Relaxed structures from a DFT study of these cases:
- an O vacancy with added 2 H near the interface of amorphous HfO2 on amorphous InGaZn4O7
- an O vacancy near the interface of amorphous HfO2 on amorphous InGaZn4O7

They can include metastable forms and reference structures, such as a clean host or a free molecule. Learned potentials proposed many of the starting structures, and made any amorphous part.

A periodic cell (Ga11H2Hf40In11O156Zn44), relaxed in HSE06:
264
Lattice="11 0 0 0 11 0 0 0 26.5684" pbc="T T T"
O 4.366 8.589 0.119
O 2.905 6.473 0.646
O 10.932 7.119 0.562
In 1.533 2.525 0.775
O 6.745 8.951 0.93
O 9.7 9.506 0.912
Zn 0.139 10.809 1.039
Zn 7.332 7.092 1.122
O 6.151 5.538 1.325
Zn 5.902 1.769 1.403
O 1.296 4.461 1.409
Zn 2.833 8.364 1.437
O 1.838 9.964 1.468
O 5.161 10.958 1.525
In 7.962 10.494 1.585
O 10.893 1.606 1.982
Zn 4.409 6.047 1.96
Zn 3.31 0.057 2.131
Zn 10.16 7.939 2.191
O 7.837 1.424 2.279
O 2.65 1.879 2.411
Zn 5.516 9.142 2.53
O 5.443 3.193 2.597
Ga 9.322 2.36 2.731
O 8.91 4.121 2.667
Zn 6.932 4.361 2.693
O 8.429 7.237 2.789
O 4.198 7.809 2.871
Zn 1.484 5.162 3.157
O 3.462 5.404 3.581
O 7.037 9.949 3.583
Zn 1.002 1.845 3.67
In 3.756 3.206 3.703
O 0.131 6.494 3.654
O 10.261 9.163 3.93
O 3.973 10.596 4
In 9.059 5.696 4.111
Zn 5.77 0.225 4.402
O 1.741 3.52 4.39
Zn 8.214 8.672 4.431
O 9.975 1.881 4.473
O 7.113 4.879 4.612
Ga 3.595 7.024 4.609
O 2.184 8.362 4.577
Zn 10.147 10.949 4.71
Ga 0.409 7.941 4.771
O 5.019 2.085 5.039
O 1.281 0.315 5.076
Ga 2.734 10.035 5.161
Zn 6.381 3.368 5.479
O 8.298 7.191 5.668
O 5.05 7.39 5.679
O 10.062 4.959 5.847
Zn 1.064 4.68 5.86
Zn 9.584 3.057 6.073
Zn 6.537 6.16 6.053
O 8.904 10.429 6.1
O 2.402 6.094 6.18
O 6.003 10.849 6.391
Ga 1.207 1.351 6.632
O 0.105 7.94 6.58
O 7.785 2.424 6.723
Zn 4.693 1.328 6.776
Zn 5.322 8.96 6.8
Ga 7.682 0.511 6.932
O 0.49 2.999 6.9
O 5.398 4.529 6.878
O 3.276 9.501 6.88
In 9.487 6.568 7.31
Zn 10.189 9.584 7.345
O 2.871 1.128 7.387
Zn 3.738 5.335 7.414
Zn 2.02 7.705 7.526
O 0.126 0.313 7.706
O 7.674 5.538 7.986
In 6.618 3.69 8.414
O 6.296 8.344 8.389
O 5.264 2.059 8.507
Ga 2.689 10.478 8.481
O 7.704 0.274 8.74
Zn 0.674 3.913 8.686
O 10.725 5.606 8.721
O 3.514 6.911 8.722
O 9.383 8.427 8.735
O 2.64 4.171 8.85
O 1.478 9.12 8.864
Zn 3.345 2.388 9.2
Ga 0.28 0.965 9.431
Zn 5.773 0.555 9.604
In 6.777 6.518 9.577
Zn 4.589 8.338 9.628
O 4.217 10.274 9.608
O 2.078 0.821 9.815
O 10.722 2.636 9.806
In 7.71 9.387 9.816
O 5.398 4.959 10.04
In 10.903 8.988 10.252
Zn 8.315 1.382 10.432
O 7.411 3.152 10.39
In 3.341 5.58 10.353
O 10.136 10.954 10.395
Ga 10.318 5.951 10.451
O 8.473 6.144 10.85
O 6.263 8.082 10.884
O 4.088 2.128 11.044
O 6.951 0.062 11.097
O 0.507 7.196 11.068
Zn 5.609 3.368 11.336
In 3.372 0.053 11.536
O 3.776 7.375 11.541
O 9.006 8.939 11.488
Zn 8.45 4.311 11.631
O 10.471 4.599 11.716
Zn 10.777 2.661 11.767
O 2.433 4.716 12.021
O 1.636 9.926 11.969
Zn 2.044 8.043 12.093
O 9.102 1.647 12.334
Zn 9.506 10.67 12.28
Zn 2.757 2.741 12.387
Zn 8.344 7.426 12.476
Ga 5.22 8.08 12.519
O 4.811 9.885 12.582
O 1.047 1.935 12.98
Zn 6.469 10.884 12.96
Zn 0.573 5.487 13.085
O 5.24 3.935 13.174
O 6.573 7.098 13.363
O 3.696 1.042 13.506
O 8.175 4.168 13.556
Zn 3.568 5.066 13.582
O 1.516 7.111 13.723
Zn 1.137 10.924 13.706
O 6.583 1.641 13.897
Ga 8.291 2.336 13.895
O 9.581 6.706 13.851
O 10.297 10.01 13.915
Zn 6.449 5.186 13.968
Zn 10.822 8.128 14.333
O 7.322 9.669 14.283
O 2.942 3.354 14.395
H 4.042 6.27 14.432
O 10.918 4.305 14.648
Zn 4.12 10.353 14.601
Hf 4.812 2.3 14.709
O 4.655 8.369 14.677
O 2.266 9.694 14.876
Hf 1.154 2.745 15.018
O 9.355 1.597 15.219
Hf 9.238 5.3 15.303
Hf 2.75 7.691 15.306
Hf 6.675 8.02 15.412
Hf 8.909 10.37 15.453
O 1.072 0.866 15.572
O 7.197 6.007 15.636
O 4.824 0.693 16.031
O 4.985 3.784 16.115
H 2.438 5.889 16.075
O 0.733 7.958 16.087
O 8.609 8.393 16.091
O 8.114 3.809 16.195
O 7.622 0.425 16.628
O 10.369 10.012 16.75
O 1.843 3.333 16.841
Hf 1.416 10.216 16.834
O 5.001 6.341 16.993
O 9.791 6.019 17.072
O 3.01 8.696 17.092
O 5.971 8.982 17.055
Hf 8.734 2.141 17.215
Hf 3.347 4.722 17.379
Hf 6.529 4.71 17.358
Hf 10.276 7.958 17.502
Hf 5.859 0.021 17.675
O 10.22 3.516 18.034
O 1.904 0.675 18.093
Hf 4.471 7.861 18.178
O 10.079 1.046 18.338
O 7.201 2.836 18.299
Hf 0.872 2.277 18.508
O 4.895 4.258 18.613
O 0.675 9.147 18.593
O 7.642 5.823 18.691
O 2.98 6.293 18.664
O 4.67 9.872 18.933
O 8.891 8.627 18.954
O 7.384 0.21 19.09
O 5.082 1.479 19.233
O 2.297 3.827 19.218
Hf 9.531 5.118 19.167
O 0.156 6.63 19.232
Hf 9.252 10.62 19.59
O 5.609 7.418 19.86
Hf 4.151 3.22 20.166
Hf 1.731 5.63 20.239
Hf 7.143 1.986 20.309
Hf 7.655 7.688 20.284
O 8.599 3.604 20.358
O 0.565 1.994 20.501
Hf 1.086 8.848 20.468
Hf 4.351 10.963 20.557
O 2.389 10.344 20.667
O 10.852 4.638 20.788
O 8.902 1.118 20.872
O 8.891 6.354 20.956
O 2.567 7.515 20.983
O 10.797 10.331 21.009
O 5.871 3.4 21.148
O 3.317 1.66 21.181
O 3.452 4.855 21.337
O 8.286 9.505 21.283
O 6.115 0.529 21.478
Hf 9.941 2.739 21.573
Hf 4.689 7.343 21.72
Hf 1.548 0.797 21.88
O 4.732 9.409 21.857
O 10.92 7.88 22.029
O 6.707 7.941 22.176
O 1.315 5.763 22.424
Hf 10.121 5.886 22.522
O 7.826 2.536 22.711
O 5.732 5.86 22.671
Hf 6.608 9.999 22.688
O 1.571 2.987 22.848
Hf 9.927 9.835 22.886
O 10.779 1.078 22.989
Hf 6.481 4.04 23.015
O 1.381 9.672 22.994
O 10.221 3.901 23.237
Hf 2.778 4.424 23.235
O 3.622 7.372 23.428
Hf 1.576 7.617 23.383
O 8.237 5.462 23.5
O 4.559 3.414 23.625
O 8.278 10.849 23.564
O 2.492 0.814 23.731
O 8.863 8.224 23.774
Hf 7.089 7.075 24.127
O 5.703 0.593 24.266
Hf 0.379 2.444 24.518
O 10.961 6.732 24.491
O 6.092 8.905 24.504
Hf 7.714 1.459 24.643
O 2.433 5.67 24.826
O 10.699 9.744 24.837
Hf 4.057 1.791 24.855
Zn 9.049 4.133 24.944
O 7.103 3.527 25.004
Hf 1.795 10.383 24.984
O 9.467 2.083 25.197
O 2.098 8.384 25.231
O 5.584 6.105 25.275
O 2.326 2.95 25.392
Hf 3.883 7.131 25.476
O 10.921 4.125 25.731
Hf 9.847 8.101 25.656
O 3.625 10.993 25.815
O 8.178 7.017 25.926
O 0.836 0.911 26.028
Hf 5.537 10.151 26.086
O 7.244 0.375 26.329
Zn 5.841 4.374 26.294
O 4.984 2.603 26.415
Hf 1.051 5.661 26.368

A periodic cell (Ga11H2Hf40In11O156Zn44), relaxed in HSE06:
264
Lattice="11 0 0 0 11 0 0 0 26.5684" pbc="T T T"
O 4.363 8.592 0.113
O 2.91 6.471 0.639
O 10.933 7.117 0.557
In 1.536 2.513 0.79
O 6.745 8.95 0.928
O 9.703 9.501 0.906
Zn 0.148 10.8 1.038
Zn 7.338 7.093 1.124
O 6.158 5.537 1.32
Zn 5.905 1.773 1.413
O 1.296 4.457 1.41
Zn 2.841 8.363 1.443
O 1.843 9.961 1.485
O 5.166 10.96 1.522
In 7.965 10.491 1.582
O 10.898 1.599 1.984
Zn 4.415 6.043 1.959
Zn 3.317 0.053 2.143
Zn 10.164 7.934 2.194
O 7.842 1.424 2.27
O 2.657 1.875 2.423
Zn 5.524 9.139 2.537
O 5.442 3.2 2.597
Ga 9.327 2.357 2.735
O 8.914 4.118 2.675
Zn 6.936 4.364 2.697
O 8.432 7.235 2.79
O 4.206 7.805 2.87
Zn 1.486 5.159 3.159
O 3.466 5.402 3.579
O 7.046 9.949 3.583
Zn 1.005 1.842 3.679
In 3.761 3.207 3.714
O 0.134 6.492 3.655
O 10.266 9.16 3.931
O 3.984 10.588 4.003
In 9.062 5.697 4.12
Zn 5.778 0.218 4.415
O 1.744 3.52 4.393
Zn 8.223 8.678 4.445
O 9.981 1.876 4.475
O 7.115 4.879 4.614
Ga 3.598 7.019 4.616
O 2.189 8.36 4.573
Zn 10.156 10.943 4.721
Ga 0.414 7.938 4.775
O 5.028 2.083 5.043
O 1.287 0.313 5.081
Ga 2.74 10.031 5.162
Zn 6.392 3.365 5.488
O 8.304 7.19 5.675
O 5.056 7.391 5.682
Zn 1.069 4.681 5.865
O 10.067 4.96 5.856
Zn 9.591 3.055 6.079
Zn 6.542 6.161 6.06
O 8.912 10.416 6.107
O 2.411 6.093 6.174
O 6.011 10.843 6.399
Ga 1.214 1.352 6.637
O 0.112 7.937 6.585
O 7.795 2.418 6.724
Zn 4.704 1.327 6.783
Zn 5.322 8.952 6.823
Ga 7.692 0.505 6.939
O 0.497 3.001 6.903
O 5.406 4.53 6.879
O 3.277 9.496 6.881
In 9.493 6.571 7.326
O 2.879 1.125 7.388
Zn 3.745 5.336 7.416
Zn 10.203 9.581 7.366
Zn 2.025 7.705 7.532
O 0.124 0.321 7.708
O 7.678 5.545 7.999
In 6.62 3.698 8.425
O 6.296 8.345 8.413
O 5.274 2.059 8.512
Ga 2.692 10.475 8.48
O 7.715 0.272 8.746
Zn 0.683 3.918 8.691
O 10.737 5.613 8.738
O 3.518 6.914 8.72
O 2.65 4.169 8.841
O 9.398 8.424 8.754
O 1.472 9.124 8.864
Zn 3.352 2.387 9.2
Ga 0.28 0.97 9.434
Zn 5.781 0.547 9.606
In 6.783 6.524 9.598
O 4.221 10.274 9.599
Zn 4.592 8.339 9.668
O 2.078 0.819 9.814
O 10.729 2.643 9.812
In 7.724 9.386 9.835
O 5.402 4.959 10.041
In 3.343 5.586 10.349
In 10.927 8.989 10.286
Zn 8.319 1.388 10.437
O 7.415 3.158 10.398
O 10.145 10.957 10.404
Ga 10.329 5.954 10.47
O 8.483 6.151 10.864
O 6.283 8.081 10.917
O 4.088 2.117 11.045
O 6.964 0.069 11.1
O 0.515 7.193 11.109
Zn 5.608 3.363 11.336
In 3.364 0.053 11.525
O 3.787 7.391 11.529
O 9.019 8.944 11.504
Zn 8.442 4.322 11.645
O 10.467 4.605 11.742
Zn 10.778 2.671 11.773
O 2.433 4.704 11.993
O 1.636 9.913 11.977
Zn 2.067 8.032 12.156
O 9.102 1.657 12.343
Zn 9.522 10.682 12.288
Zn 2.751 2.745 12.372
Zn 8.351 7.434 12.495
O 4.81 9.904 12.543
Ga 5.215 8.089 12.553
O 1.049 1.93 12.978
Zn 6.459 10.886 12.957
Zn 0.524 5.532 13.125
O 5.224 3.904 13.171
O 6.583 7.075 13.384
O 3.685 1.038 13.521
O 8.145 4.178 13.569
Zn 3.531 5.072 13.564
Zn 1.151 10.893 13.724
O 1.564 7.093 13.778
O 6.58 1.633 13.91
Ga 8.284 2.339 13.905
O 9.616 6.707 13.863
O 10.306 9.981 13.914
Zn 6.39 5.175 13.996
H 4.086 6.288 14.326
O 7.294 9.642 14.272
O 2.931 3.359 14.391
Zn 10.903 8.118 14.373
O 4.655 8.405 14.611
Zn 4.082 10.354 14.596
Hf 4.8 2.3 14.698
O 10.874 4.285 14.666
O 2.258 9.654 14.917
Hf 1.141 2.741 15.002
O 9.355 1.551 15.204
Hf 9.207 5.299 15.293
Hf 2.834 7.615 15.434
Hf 6.635 7.996 15.413
Hf 8.89 10.317 15.42
O 1.069 0.864 15.567
O 7.103 5.965 15.714
H 2.268 5.777 15.938
O 4.834 0.709 16.043
O 4.982 3.827 16.102
O 8.576 8.348 16.073
O 8.14 3.74 16.16
O 0.764 7.917 16.155
O 7.633 0.379 16.625
O 4.501 6.595 16.671
O 10.345 9.968 16.72
O 1.835 3.333 16.828
Hf 1.389 10.223 16.841
O 9.756 5.997 17.069
O 5.94 8.959 17.064
Hf 8.777 2.073 17.185
O 2.965 8.808 17.168
Hf 3.306 4.777 17.299
Hf 6.588 4.548 17.369
Hf 10.261 7.939 17.505
Hf 5.868 0.016 17.667
O 10.213 3.489 18.029
O 1.907 0.686 18.094
Hf 4.401 7.915 18.191
O 10.107 1.011 18.327
O 7.21 2.779 18.262
Hf 0.889 2.291 18.504
O 4.89 4.37 18.56
O 2.933 6.306 18.642
O 0.584 9.188 18.642
O 7.612 5.743 18.658
O 8.845 8.619 18.936
O 4.672 9.902 18.946
O 7.392 0.207 19.091
Hf 9.519 5.106 19.147
O 5.093 1.51 19.221
O 2.293 3.843 19.2
O 0.131 6.613 19.198
Hf 9.268 10.597 19.584
O 5.598 7.408 19.835
Hf 4.164 3.26 20.111
Hf 1.717 5.643 20.213
Hf 7.148 1.968 20.319
O 8.59 3.589 20.335
Hf 7.636 7.705 20.288
O 0.56 2.022 20.502
Hf 1.093 8.89 20.494
Hf 4.348 0.003 20.558
O 2.389 10.39 20.67
O 10.833 4.647 20.784
O 8.911 1.109 20.863
O 8.872 6.356 20.929
O 2.576 7.536 20.939
O 10.79 10.356 21.031
O 5.875 3.422 21.115
O 3.317 1.717 21.151
O 3.459 4.883 21.303
O 8.282 9.503 21.279
O 6.108 0.547 21.486
Hf 9.926 2.743 21.568
Hf 4.676 7.354 21.705
O 4.724 9.425 21.842
Hf 1.553 0.845 21.877
O 10.912 7.889 22.019
O 6.69 7.952 22.174
O 1.315 5.781 22.4
Hf 10.116 5.889 22.493
O 7.82 2.541 22.685
O 5.719 5.867 22.659
Hf 6.592 10.006 22.697
O 1.593 3.007 22.867
Hf 9.917 9.849 22.89
O 10.789 1.101 22.995
Hf 6.476 4.05 22.991
O 1.39 9.668 22.981
O 10.221 3.912 23.228
Hf 2.796 4.457 23.203
O 3.605 7.359 23.411
Hf 1.558 7.622 23.389
O 8.231 5.475 23.474
O 4.56 3.424 23.617
O 8.27 10.867 23.552
O 2.514 0.817 23.714
O 8.846 8.243 23.778
Hf 7.082 7.08 24.123
O 5.7 0.593 24.262
Hf 0.379 2.461 24.527
O 10.951 6.736 24.482
O 6.079 8.908 24.5
Hf 7.705 1.469 24.646
O 2.426 5.667 24.818
O 10.703 9.739 24.826
Hf 4.055 1.806 24.857
Zn 9.047 4.149 24.927
O 7.107 3.541 24.98
Hf 1.8 10.393 24.968
O 9.462 2.093 25.187
O 2.1 8.393 25.228
O 5.58 6.111 25.268
O 2.327 2.936 25.425
Hf 3.877 7.136 25.469
O 10.911 4.136 25.727
Hf 9.843 8.101 25.654
O 3.622 0.003 25.814
O 8.176 7.01 25.919
O 0.83 0.904 26.019
Hf 5.532 10.157 26.089
O 7.252 0.369 26.319
Zn 5.852 4.381 26.286
O 5.012 2.602 26.407
Hf 1.053 5.656 26.372
